Relaxed surfaces of LiIr (P63/mmc)

Miller indices refer to the conventional cell with roughly a = 2.6 Å, c = 8.7 Å. A slab's termination, or an adsorbate's site, needn't be the most stable one. Unless it was free, the lattice is the bulk crystal's, which may come from another functional.

A (0001) slab (8 Ir and 8 Li atoms), relaxed in r2SCAN+rVV10:
16
Lattice="2.6414 0 0 0 4.5751 0 0 0 31.7194" pbc="T T F"
Li 0 3.959 7.403
Ir 0 1.609 9.156
Ir 1.321 3.896 9.458
Li 0 0.029 11.55
Li 1.321 2.258 11.452
Ir 1.321 0.762 13.689
Ir 0 3.045 13.679
Li 1.321 2.293 15.856
Li 0 4.569 15.863
Ir 0 1.526 18.031
Ir 1.321 3.817 18.041
Li 1.321 2.258 20.17
Li 0 0.029 20.267
Ir 0 2.966 22.261
Ir 1.321 0.678 22.563
Li 1.321 2.904 24.316

A (10-12) slab (14 Ir and 14 Li atoms), relaxed in r2SCAN+rVV10:
28
Lattice="2.6414 0 0 0 9.8294 0 0 0 27.1428" pbc="T T F"
Li 0 3.85 7.001
Ir 1.321 1.435 7.215
Li 1.321 8.682 7.238
Ir 1.321 6.029 7.902
Ir 0 0.469 9.198
Li 1.321 2.862 9.33
Li 0 7.723 9.45
Ir 0 5.076 9.893
Ir 1.321 9.261 11.218
Li 0 1.745 11.484
Li 1.321 6.652 11.534
Ir 1.321 3.997 11.878
Ir 0 8.205 13.246
Li 1.321 0.656 13.571
Li 0 5.57 13.571
Ir 0 2.936 13.897
Ir 1.321 7.144 15.265
Li 1.321 4.489 15.609
Li 0 9.396 15.659
Ir 1.321 1.88 15.924
Ir 0 6.064 17.25
Li 0 3.418 17.693
Li 1.321 8.278 17.813
Ir 0 0.843 17.945
Ir 1.321 5.112 19.241
Li 1.321 2.458 19.904
Ir 1.321 9.706 19.928
Li 0 7.291 20.142

A (10-10) slab (14 Ir and 14 Li atoms), relaxed in r2SCAN+rVV10:
28
Lattice="2.6414 0 0 0 8.6997 0 0 0 29.5704" pbc="T T F"
Li 1.321 0.168 7.416
Li 1.321 4.182 7.416
Ir 0 6.525 7.422
Ir 0 2.175 8.685
Ir 1.321 6.525 9.578
Li 0 4.353 10.004
Li 0 8.697 10.004
Ir 1.321 2.175 10.938
Ir 0 6.525 11.829
Li 1.321 0.003 12.424
Li 1.321 4.347 12.424
Ir 0 2.175 13.2
Ir 1.321 6.525 14.095
Li 0 0 14.785
Li 0 4.35 14.785
Ir 1.321 2.175 15.475
Ir 0 6.525 16.37
Li 1.321 4.352 17.146
Li 1.321 8.697 17.146
Ir 0 2.175 17.742
Ir 1.321 6.525 18.632
Li 0 0.003 19.566
Li 0 4.347 19.566
Ir 1.321 2.175 19.992
Ir 0 6.525 20.885
Ir 0 2.175 22.148
Li 1.321 4.517 22.154
Li 1.321 8.532 22.154

A (10-16) slab (36 Ir and 36 Li atoms), relaxed in r2SCAN+rVV10 with the first 32 atoms held:
72
Lattice="5.2829 0 0 0 16.2502 0 0 0 25.342" pbc="T T F"
Ir 1.321 9.042 10.63
Ir 3.962 9.042 10.63
Li 0 4.657 10.834
Li 2.641 4.657 10.834
Li 1.321 12.783 10.834
Li 3.962 12.783 10.834
Ir 1.321 0.273 11.038
Ir 3.962 0.273 11.038
Ir 0 7.11 11.855
Ir 2.641 7.11 11.855
Li 1.321 2.725 12.059
Li 3.962 2.725 12.059
Li 0 10.85 12.059
Li 2.641 10.85 12.059
Ir 0 14.591 12.263
Ir 2.641 14.591 12.263
Ir 1.321 5.178 13.079
Ir 3.962 5.178 13.079
Li 0 0.793 13.283
Li 2.641 0.793 13.283
Li 1.321 8.918 13.283
Li 3.962 8.918 13.283
Ir 1.321 12.659 13.487
Ir 3.962 12.659 13.487
Ir 0 3.246 14.304
Ir 2.641 3.246 14.304
Li 0 6.986 14.508
Li 2.641 6.986 14.508
Li 1.321 15.111 14.508
Li 3.962 15.111 14.508
Ir 0 10.727 14.712
Ir 2.641 10.727 14.712
Li 3.953 4.437 5.983
Li 5.235 11.352 6.697
Li 1.32 1.998 7.541
Ir 0.017 6.007 7.477
Ir 2.627 6.012 7.477
Li 2.632 8.621 8.22
Li 3.964 0.526 8.334
Li 5.271 8.517 8.321
Ir 1.338 12.834 8.274
Ir 3.946 12.861 8.291
Ir 3.962 4.073 8.596
Ir 1.322 4.167 8.668
Ir 0.001 10.924 9.369
Ir 2.641 10.953 9.414
Li 1.332 6.638 9.623
Li 3.951 6.608 9.605
Li 0.033 14.754 9.558
Li 2.606 14.765 9.559
Ir 0.005 2.166 9.78
Ir 2.638 2.164 9.78
Ir 1.316 1.353 15.563
Ir 3.966 1.354 15.562
Li 5.272 13.133 15.718
Li 2.652 13.164 15.735
Li 1.287 5.016 15.784
Li 3.998 5.004 15.782
Ir 3.962 8.815 15.927
Ir 1.318 8.846 15.972
Ir 5.281 15.601 16.674
Ir 2.641 15.696 16.746
Li 2.64 2.994 17.008
Li 1.33 11.255 17.016
Ir 2.656 6.908 17.051
Ir 5.266 6.935 17.068
Li 3.97 11.149 17.116
Li 0 1.519 17.803
Ir 1.305 13.761 17.865
Ir 3.977 13.756 17.865
Li 1.368 8.419 18.644
Li 2.652 15.329 19.36

A (20-23) slab (40 Ir and 40 Li atoms), relaxed in r2SCAN+rVV10:
80
Lattice="5.2829 0 0 1.3207 18.7039 0 0 0 24.9601" pbc="T T F"
Li 1.355 18.623 6.924
Li 2.642 13.685 7.195
Li 5.276 13.684 7.202
Ir 1.318 11.35 7.677
Ir 3.959 11.34 7.674
Ir 1.319 15.913 7.912
Ir 3.956 15.878 7.913
Li 1.321 8.804 7.969
Li 3.962 8.796 7.967
Li 2.644 4.03 8.167
Li 5.286 4.02 8.174
Ir 1.326 1.681 8.645
Ir 3.968 1.684 8.648
Ir 1.322 6.263 8.894
Ir 3.964 6.262 8.894
Li 2.678 17.857 9.107
Li 5.24 17.863 9.085
Li 3.958 12.995 9.646
Li 1.318 12.989 9.662
Ir 2.639 10.617 9.766
Ir 5.28 10.618 9.766
Ir 2.637 15.238 10.004
Ir 5.279 15.238 10.008
Li 2.642 8.101 10.286
Li 5.283 8.101 10.286
Ir 5.287 0.923 10.746
Li 1.324 3.292 10.652
Li 3.964 3.293 10.655
Ir 2.646 0.903 10.757
Ir 2.643 5.54 10.986
Ir 5.285 5.54 10.987
Li 3.965 17.035 11.387
Li 1.317 17.052 11.36
Ir 1.318 9.828 11.887
Ir 3.96 9.83 11.888
Li 2.64 12.12 11.983
Li 5.278 12.119 11.986
Ir 1.318 14.405 12.101
Ir 3.957 14.413 12.1
Li 1.321 7.253 12.48
Li 3.962 7.254 12.48
Ir 1.326 0.094 12.86
Ir 3.965 0.102 12.859
Li 2.643 2.388 12.977
Li 5.288 2.388 12.974
Ir 1.323 4.678 13.072
Ir 3.964 4.679 13.073
Li 2.639 16.177 13.574
Li 5.286 16.159 13.6
Ir 2.639 8.968 13.974
Ir 5.281 8.967 13.973
Ir 2.637 13.605 14.203
Ir 5.279 13.584 14.214
Li 1.319 11.214 14.305
Li 3.958 11.215 14.308
Li 2.641 6.406 14.674
Li 5.283 6.406 14.674
Ir 1.324 17.973 14.952
Ir 3.966 17.973 14.956
Ir 2.644 3.89 15.194
Ir 5.286 3.89 15.194
Li 1.324 1.512 15.314
Li 3.965 1.518 15.298
Li 1.363 15.348 15.875
Li 3.926 15.355 15.854
Ir 1.318 8.245 16.066
Ir 3.96 8.244 16.066
Ir 1.315 12.823 16.312
Ir 3.957 12.826 16.315
Li 2.639 10.477 16.793
Li 5.279 10.488 16.786
Li 1.32 5.711 16.993
Li 3.962 5.703 16.991
Ir 2.648 17.333 17.047
Ir 5.285 17.298 17.048
Ir 1.324 3.167 17.286
Ir 3.965 3.158 17.283
Li 2.641 0.823 17.765
Li 5.29 0.823 17.758
Li 5.249 14.589 18.036

A (20-23) slab (20 Ir and 20 Li atoms), relaxed in r2SCAN+rVV10 with the first 16 atoms held:
40
Lattice="2.6414 0 0 1.3207 18.7039 0 0 0 24.5167" pbc="T T F"
Ir 1.321 9.836 10.352
Li 2.641 12.139 10.441
Ir 1.321 14.442 10.529
Li 1.321 7.254 10.973
Ir 1.321 0.065 11.416
Li 2.641 2.368 11.505
Ir 1.321 4.671 11.593
Li 2.641 16.186 12.037
Ir 2.641 8.997 12.48
Li 1.321 11.3 12.569
Ir 2.641 13.603 12.657
Li 2.641 6.414 13.101
Ir 1.321 17.929 13.544
Li 1.321 1.528 13.633
Ir 2.641 3.831 13.721
Li 1.321 15.347 14.165
Li 2.641 3.777 6.585
Ir 1.321 1.503 7.187
Ir 1.321 5.936 7.401
Li 2.641 17.708 7.506
Li 1.321 12.97 7.958
Li 2.641 8.097 8.321
Ir 2.641 10.643 8.311
Ir 2.641 15.226 8.466
Li 1.321 3.25 9.101
Ir 2.641 0.864 9.307
Ir 2.641 5.486 9.519
Li 1.321 17.039 9.836
Ir 1.321 8.145 14.571
Ir 1.321 12.792 14.763
Li 2.641 10.412 14.866
Li 1.321 5.588 15.252
Ir 2.641 17.146 15.607
Ir 1.321 3.074 15.83
Li 2.641 0.717 16.222
Li 2.641 14.588 16.492
Ir 2.641 7.391 16.658
Ir 2.641 12.026 16.845
Li 1.321 9.657 17.288
Li 2.641 4.783 17.424

A (10-13) slab (28 Ir and 28 Li atoms), relaxed in r2SCAN+rVV10:
56
Lattice="5.2829 0 0 1.3207 11.0807 0 0 0 26.8921" pbc="T T F"
Li 5.283 4.739 6.013
Li 1.32 8.202 7.833
Li 3.963 8.202 7.833
Ir 1.34 5.498 8.031
Ir 3.943 5.498 8.031
Ir 1.322 10.779 8.233
Ir 3.961 10.778 8.234
Li 1.323 2.129 8.529
Li 3.96 2.128 8.529
Ir 5.283 4.118 9.733
Ir 2.641 4.087 9.753
Li 2.642 6.872 9.809
Li 5.283 6.873 9.798
Ir 2.642 9.46 10.01
Ir 5.283 9.462 10.003
Li 2.641 0.674 10.586
Li 5.283 0.671 10.586
Ir 1.318 2.738 11.522
Ir 3.965 2.737 11.522
Li 1.32 5.416 11.62
Li 3.963 5.416 11.62
Ir 1.319 8.069 11.799
Ir 3.964 8.069 11.799
Li 2.642 10.28 12.51
Li 5.282 10.281 12.508
Ir 2.642 1.347 13.31
Ir 5.283 1.343 13.309
Li 2.641 3.997 13.446
Li 5.283 3.997 13.446
Ir 2.641 6.647 13.582
Ir 5.283 6.65 13.583
Li 1.321 8.793 14.384
Li 3.961 8.794 14.382
Ir 2.64 11.005 15.093
Ir 5.285 11.005 15.093
Li 1.32 2.577 15.272
Li 3.962 2.577 15.272
Ir 1.318 5.256 15.37
Ir 3.965 5.256 15.37
Li 2.642 7.32 16.306
Li 5.282 7.323 16.307
Ir 1.321 9.612 16.889
Ir 3.962 9.615 16.883
Li 2.641 1.122 17.083
Li 5.283 1.121 17.094
Ir 2.641 3.906 17.139
Ir 5.283 3.876 17.159
Li 1.323 5.866 18.363
Li 3.96 5.864 18.363
Ir 2.643 8.297 18.658
Ir 5.282 8.295 18.659
Ir 1.34 2.496 18.862
Ir 3.943 2.496 18.861
Li 2.64 10.873 19.059
Li 5.283 10.872 19.059
Li 5.283 3.254 20.879

A (10-14) slab (28 Ir and 28 Li atoms), relaxed in r2SCAN+rVV10:
56
Lattice="5.2829 0 0 0 12.6258 0 0 0 25.3535" pbc="T T F"
Li 3.983 10.048 6.524
Li 0.004 3.537 6.692
Ir 0.015 11.838 7.78
Ir 2.629 11.827 7.779
Ir 1.337 5.002 8.307
Ir 3.945 4.999 8.308
Li 1.339 1.448 8.547
Li 1.32 7.702 8.549
Li 3.948 1.435 8.552
Li 3.965 7.618 8.673
Ir 3.963 10.168 9.239
Ir 1.322 10.209 9.274
Ir 0 3.368 9.781
Ir 2.641 3.375 9.819
Li 0.003 12.347 10.245
Li 0.012 6.027 10.301
Li 2.63 6.031 10.312
Li 2.639 12.341 10.25
Ir 0.002 8.569 10.839
Ir 2.64 8.571 10.838
Ir 1.317 1.735 11.357
Ir 3.965 1.734 11.355
Li 1.323 4.344 11.886
Li 3.96 4.351 11.884
Li 3.963 10.646 11.858
Li 1.319 10.654 11.855
Ir 1.32 6.941 12.44
Ir 3.964 6.947 12.442
Ir 0 0.074 12.914
Ir 2.64 0.069 12.912
Li 2.644 2.664 13.47
Li 5.28 2.671 13.467
Li 0.001 8.987 13.498
Li 2.64 8.995 13.496
Ir 0.004 5.281 13.997
Ir 2.639 5.281 13.998
Ir 1.319 11.072 14.515
Ir 3.963 11.07 14.515
Li 3.973 0.984 15.042
Li 1.309 0.989 15.053
Li 1.318 7.294 15.109
Li 3.964 7.3 15.103
Ir 3.963 3.64 15.534
Ir 1.321 3.648 15.573
Ir 5.281 9.432 16.08
Ir 2.641 9.473 16.114
Li 2.639 12.023 16.68
Li 2.656 5.58 16.801
Li 5.264 5.568 16.807
Li 0 11.939 16.804
Ir 2.658 2.017 17.046
Ir 5.267 2.013 17.046
Ir 1.306 7.803 17.574
Ir 3.975 7.815 17.575
Li 1.317 3.478 18.662
Li 2.62 9.594 18.829

A (10-15) slab (32 Ir and 32 Li atoms), relaxed in r2SCAN+rVV10:
64
Lattice="5.2829 0 0 1.3207 14.3704 0 0 0 25.3989" pbc="T T F"
Li 1.276 0.821 6.604
Li 2.646 7.94 6.779
Li 5.286 6.54 7.765
Ir 5.283 9.92 7.792
Ir 2.641 10.053 7.884
Ir 2.657 2.433 8.053
Ir 5.268 2.458 8.068
Li 5.285 12.582 8.354
Li 2.644 12.58 8.505
Li 1.347 4.49 9.125
Li 3.931 4.505 9.122
Ir 1.33 8.199 9.14
Ir 3.953 8.197 9.14
Ir 1.32 0.64 9.328
Ir 3.962 0.658 9.353
Li 1.288 10.77 9.929
Li 3.996 10.771 9.929
Ir 2.639 6.363 10.472
Ir 5.284 6.354 10.472
Li 2.645 2.648 10.586
Li 5.278 2.665 10.587
Ir 1.317 13.226 10.749
Ir 3.967 13.23 10.748
Li 2.642 8.94 11.307
Li 5.283 8.91 11.319
Ir 1.323 4.58 11.879
Ir 3.959 4.58 11.88
Li 1.318 0.806 11.981
Li 3.964 0.815 11.973
Ir 5.285 11.436 12.149
Ir 2.641 11.449 12.159
Li 1.339 7.087 12.701
Li 3.944 7.087 12.698
Ir 2.642 2.726 13.24
Ir 5.281 2.739 13.25
Li 1.319 13.359 13.426
Li 3.965 13.369 13.418
Ir 1.324 9.595 13.518
Ir 3.96 9.594 13.52
Li 2.641 5.235 14.092
Li 5.283 5.265 14.079
Ir 3.966 0.949 14.65
Ir 1.316 0.945 14.651
Li 2.638 11.526 14.813
Li 5.288 11.51 14.812
Ir 2.644 7.812 14.927
Ir 5.281 7.82 14.927
Li 1.287 3.404 15.469
Li 3.995 3.405 15.47
Ir 1.321 13.517 16.046
Ir 3.963 13.534 16.071
Ir 1.33 5.978 16.258
Ir 3.953 5.976 16.259
Li 1.352 9.67 16.277
Li 3.936 9.685 16.274
Li 2.639 1.595 16.894
Li 5.28 1.593 17.045
Ir 2.626 11.742 17.346
Ir 5.298 11.717 17.331
Ir 2.642 4.122 17.515
Ir 5.283 4.255 17.607
Li 5.279 7.635 17.634
Li 2.637 6.235 18.62
Li 4.007 13.354 18.794

A (20-21) slab (40 Ir and 40 Li atoms), relaxed in r2SCAN+rVV10:
80
Lattice="5.2829 0 0 1.3207 17.5491 0 0 0 25.6602" pbc="T T F"
Li 6.573 17.383 6.965
Li 2.639 4.145 7.283
Li 5.28 4.138 7.294
Ir 1.319 6.455 7.55
Ir 3.961 6.453 7.55
Li 2.641 8.776 7.772
Li 5.283 8.775 7.772
Li 5.281 12.692 8.147
Ir 1.316 1.964 8.232
Ir 3.959 1.962 8.231
Li 2.647 12.692 8.155
Ir 1.322 15.005 8.537
Ir 3.967 14.973 8.546
Li 2.684 17.181 9.238
Ir 1.322 10.623 9.252
Ir 3.963 10.614 9.251
Li 5.244 17.181 9.257
Ir 2.64 6.188 9.7
Ir 5.282 6.188 9.7
Li 1.32 3.97 9.863
Li 3.959 3.97 9.86
Li 1.32 8.313 10.369
Li 3.962 8.311 10.372
Ir 2.638 1.718 10.466
Ir 5.279 1.734 10.45
Ir 2.643 14.916 10.738
Ir 5.287 14.914 10.734
Li 1.323 12.674 10.822
Li 3.964 12.68 10.792
Ir 2.643 10.392 11.494
Ir 5.284 10.393 11.494
Li 1.324 16.971 11.646
Li 3.96 16.96 11.673
Ir 1.32 5.945 11.931
Ir 3.961 5.944 11.931
Li 2.641 3.704 12.343
Li 5.279 3.704 12.337
Ir 1.319 1.469 12.699
Ir 3.958 1.463 12.701
Li 2.641 8.029 12.83
Li 5.283 8.029 12.831
Ir 1.323 14.589 12.961
Ir 3.966 14.595 12.96
Li 2.646 12.354 13.323
Li 5.283 12.354 13.318
Ir 1.322 10.113 13.729
Ir 3.963 10.114 13.729
Li 2.639 16.637 14.014
Li 5.285 16.648 13.987
Ir 2.641 5.666 14.166
Ir 5.282 5.666 14.166
Li 1.318 3.384 14.839
Ir 2.638 1.144 14.926
Ir 5.281 1.142 14.922
Li 3.96 3.378 14.868
Ir 2.645 14.324 15.21
Ir 5.286 14.34 15.194
Li 1.321 7.745 15.291
Li 3.963 7.748 15.288
Li 1.321 12.088 15.797
Li 3.965 12.088 15.8
Ir 2.643 9.87 15.96
Ir 5.284 9.87 15.96
Ir 1.32 5.435 16.408
Ir 3.961 5.444 16.409
Li 1.278 16.426 16.422
Li 4.001 16.426 16.403
Ir 1.32 1.053 17.123
Ir 3.957 1.085 17.114
Ir 1.325 14.094 17.428
Ir 3.966 14.097 17.429
Li 2.643 3.367 17.513
Li 5.277 3.366 17.505
Li 2.641 7.283 17.888
Li 5.283 7.283 17.888
Ir 1.322 9.603 18.11
Ir 3.963 9.605 18.11
Li 2.644 11.92 18.366
Li 5.285 11.913 18.377
Li 2.672 16.225 18.695

A (10-11) slab (28 Ir and 28 Li atoms), relaxed in r2SCAN+rVV10:
56
Lattice="2.6414 0 0 0 17.9908 0 0 0 29.8064" pbc="T T F"
Li 0 17.207 7.344
Li 1.321 12.935 7.352
Li 0 3.396 7.491
Ir 1.321 5.699 8.048
Ir 0 10.633 7.957
Li 0 8.069 8.196
Ir 1.321 1.254 8.513
Ir 0 14.884 8.666
Li 1.321 16.934 9.665
Li 0 12.464 9.785
Li 1.321 3.349 10.091
Ir 1.321 10.176 10.103
Ir 0 5.612 10.205
Ir 0 1.001 10.742
Li 1.321 7.741 10.909
Ir 1.321 14.515 10.875
Li 0 16.545 11.935
Li 1.321 11.981 12.24
Ir 0 9.688 12.302
Ir 1.321 5.159 12.393
Li 0 2.898 12.55
Ir 1.321 0.599 12.968
Ir 0 14.099 13.089
Li 0 7.23 13.282
Li 1.321 16.12 14.211
Ir 1.321 9.207 14.505
Ir 0 4.742 14.612
Li 1.321 2.462 14.903
Li 0 11.457 14.903
Ir 0 0.181 15.195
Ir 1.321 13.707 15.302
Li 1.321 6.794 15.595
Li 0 15.684 16.525
Ir 0 8.815 16.718
Ir 1.321 4.325 16.838
Li 0 2.025 17.256
Ir 1.321 17.756 17.414
Ir 0 13.226 17.505
Li 1.321 10.933 17.567
Li 0 6.369 17.872
Ir 1.321 8.399 18.931
Li 1.321 15.173 18.898
Ir 0 3.922 19.065
Ir 0 17.302 19.602
Li 1.321 1.574 19.715
Ir 1.321 12.738 19.704
Li 0 10.45 20.021
Li 1.321 5.981 20.141
Ir 0 8.03 21.141
Ir 1.321 3.669 21.294
Li 0 14.845 21.61
Ir 0 12.281 21.85
Ir 1.321 17.215 21.758
Li 0 1.528 22.316
Li 0 5.707 22.463
Li 1.321 9.979 22.454

A (10-11) slab (40 Ir and 40 Li atoms), relaxed in r2SCAN+rVV10:
80
Lattice="2.6414 0 0 0 17.9908 0 0 0 36.4435" pbc="T T F"
Li 1.321 12.722 7.263
Li 0 17.005 7.287
Li 0 3.158 7.416
Ir 0 10.404 7.909
Ir 1.321 5.46 7.993
Li 0 7.832 8.157
Ir 1.321 1.041 8.484
Ir 0 14.676 8.607
Li 0 12.272 9.644
Li 1.321 16.727 9.603
Li 1.321 3.161 10.009
Ir 1.321 9.979 10.067
Ir 0 5.43 10.153
Ir 0 0.795 10.712
Ir 1.321 14.302 10.815
Li 1.321 7.555 10.885
Li 0 16.339 11.859
Li 1.321 11.825 11.978
Ir 1.321 4.988 12.347
Ir 0 9.518 12.293
Li 0 2.714 12.467
Ir 1.321 0.381 12.949
Ir 0 13.866 13.043
Li 0 7.065 13.268
Li 1.321 15.9 14.107
Li 0 11.343 14.371
Ir 1.321 9.052 14.519
Ir 0 4.552 14.556
Li 1.321 2.261 14.801
Ir 0 17.936 15.178
Ir 1.321 13.445 15.261
Li 1.321 6.596 15.571
Li 0 15.475 16.354
Ir 0 8.584 16.747
Ir 1.321 4.089 16.787
Li 1.321 10.856 16.895
Li 0 1.803 17.084
Ir 1.321 17.503 17.431
Ir 0 13.046 17.498
Li 0 6.121 17.831
Li 1.321 15.048 18.612
Ir 1.321 8.123 18.946
Ir 0 3.666 19.013
Li 1.321 1.376 19.36
Li 0 10.313 19.548
Ir 1.321 12.585 19.697
Ir 0 17.08 19.657
Li 1.321 5.694 20.089
Li 0 14.573 20.873
Ir 0 7.724 21.182
Ir 1.321 3.233 21.265
Li 0 0.917 21.643
Ir 0 12.117 21.925
Ir 1.321 16.617 21.887
Li 1.321 9.826 22.073
Li 0 5.269 22.336
Li 1.321 14.104 23.175
Ir 1.321 7.303 23.4
Ir 0 2.797 23.494
Li 1.321 0.464 23.976
Ir 0 16.181 24.096
Ir 1.321 11.651 24.15
Li 0 9.344 24.465
Li 1.321 4.83 24.585
Ir 0 6.867 25.629
Li 0 13.614 25.558
Ir 1.321 2.383 25.732
Ir 1.321 15.739 26.29
Li 0 0.017 26.435
Ir 0 11.19 26.376
Li 0 4.442 26.84
Li 1.321 8.897 26.799
Ir 1.321 6.493 27.836
Ir 0 2.137 27.959
Li 1.321 13.337 28.287
Ir 1.321 10.765 28.534
Ir 0 15.709 28.451
Li 1.321 0.02 29.028
Li 1.321 4.164 29.157
Li 0 8.447 29.18

A (10-17) slab (40 Ir and 40 Li atoms), relaxed in r2SCAN+rVV10:
80
Lattice="5.2829 0 0 1.3207 18.2235 0 0 0 25.2405" pbc="T T F"
Li 3.967 4.259 6.136
Li 4.023 13.081 6.295
Li 1.325 1.717 7.501
Li 1.394 10.677 7.565
Ir 2.626 5.718 7.738
Ir 5.301 5.719 7.738
Ir 2.611 14.503 7.893
Ir 5.294 14.537 7.916
Li 3.97 0.173 8.185
Ir 3.964 3.702 8.711
Li 2.668 8.154 8.739
Li 5.266 8.161 8.718
Ir 1.322 3.792 8.788
Ir 3.952 12.513 8.879
Ir 1.309 12.609 8.987
Li 1.357 16.347 9.304
Li 3.915 16.35 9.289
Ir 2.641 1.707 9.743
Ir 5.286 1.704 9.742
Li 1.322 6.196 9.934
Li 3.964 6.16 9.92
Ir 2.654 10.504 9.9
Ir 5.266 10.499 9.888
Li 2.654 14.303 10.446
Li 5.269 14.327 10.444
Ir 2.642 17.995 10.911
Ir 5.284 17.962 10.877
Li 2.647 4.155 10.961
Li 5.278 4.154 10.959
Ir 1.317 8.555 11.071
Ir 3.964 8.554 11.075
Li 1.319 12.229 11.513
Li 3.966 12.254 11.475
Li 1.315 2.145 12.043
Li 3.969 2.123 12.038
Ir 1.324 15.982 12.021
Ir 3.961 15.99 12.031
Ir 2.638 6.542 12.189
Ir 5.284 6.545 12.183
Li 2.646 10.248 12.623
Li 5.278 10.251 12.617
Ir 2.64 13.954 13.057
Ir 5.286 13.957 13.051
Li 5.289 0.131 13.198
Li 2.635 0.153 13.202
Ir 1.318 4.518 13.219
Ir 3.963 4.51 13.209
Li 1.322 8.27 13.727
Li 3.958 8.246 13.765
Ir 1.325 11.945 14.17
Ir 3.96 11.945 14.166
Ir 5.283 2.505 14.33
Li 2.647 16.346 14.281
Li 5.277 16.345 14.28
Ir 2.64 2.537 14.363
Li 2.655 6.173 14.796
Li 5.27 6.197 14.794
Ir 5.27 9.995 15.34
Li 1.32 14.304 15.307
Li 3.96 14.34 15.321
Ir 2.658 10 15.353
Ir 1.317 0.572 15.498
Ir 3.963 0.57 15.497
Li 1.284 4.153 15.936
Li 4.009 4.149 15.951
Ir 1.332 7.891 16.253
Ir 3.972 7.987 16.362
Li 2.658 12.338 16.522
Li 5.256 12.345 16.501
Ir 1.319 16.707 16.453
Ir 3.96 16.798 16.53
Li 2.634 2.104 17.056
Ir 2.631 5.962 17.324
Ir 5.314 5.997 17.348
Ir 2.623 14.781 17.502
Ir 5.298 14.782 17.503
Li 5.279 0.559 17.739
Li 1.248 9.822 17.675
Li 3.901 7.419 18.946
Li 3.958 16.241 19.104
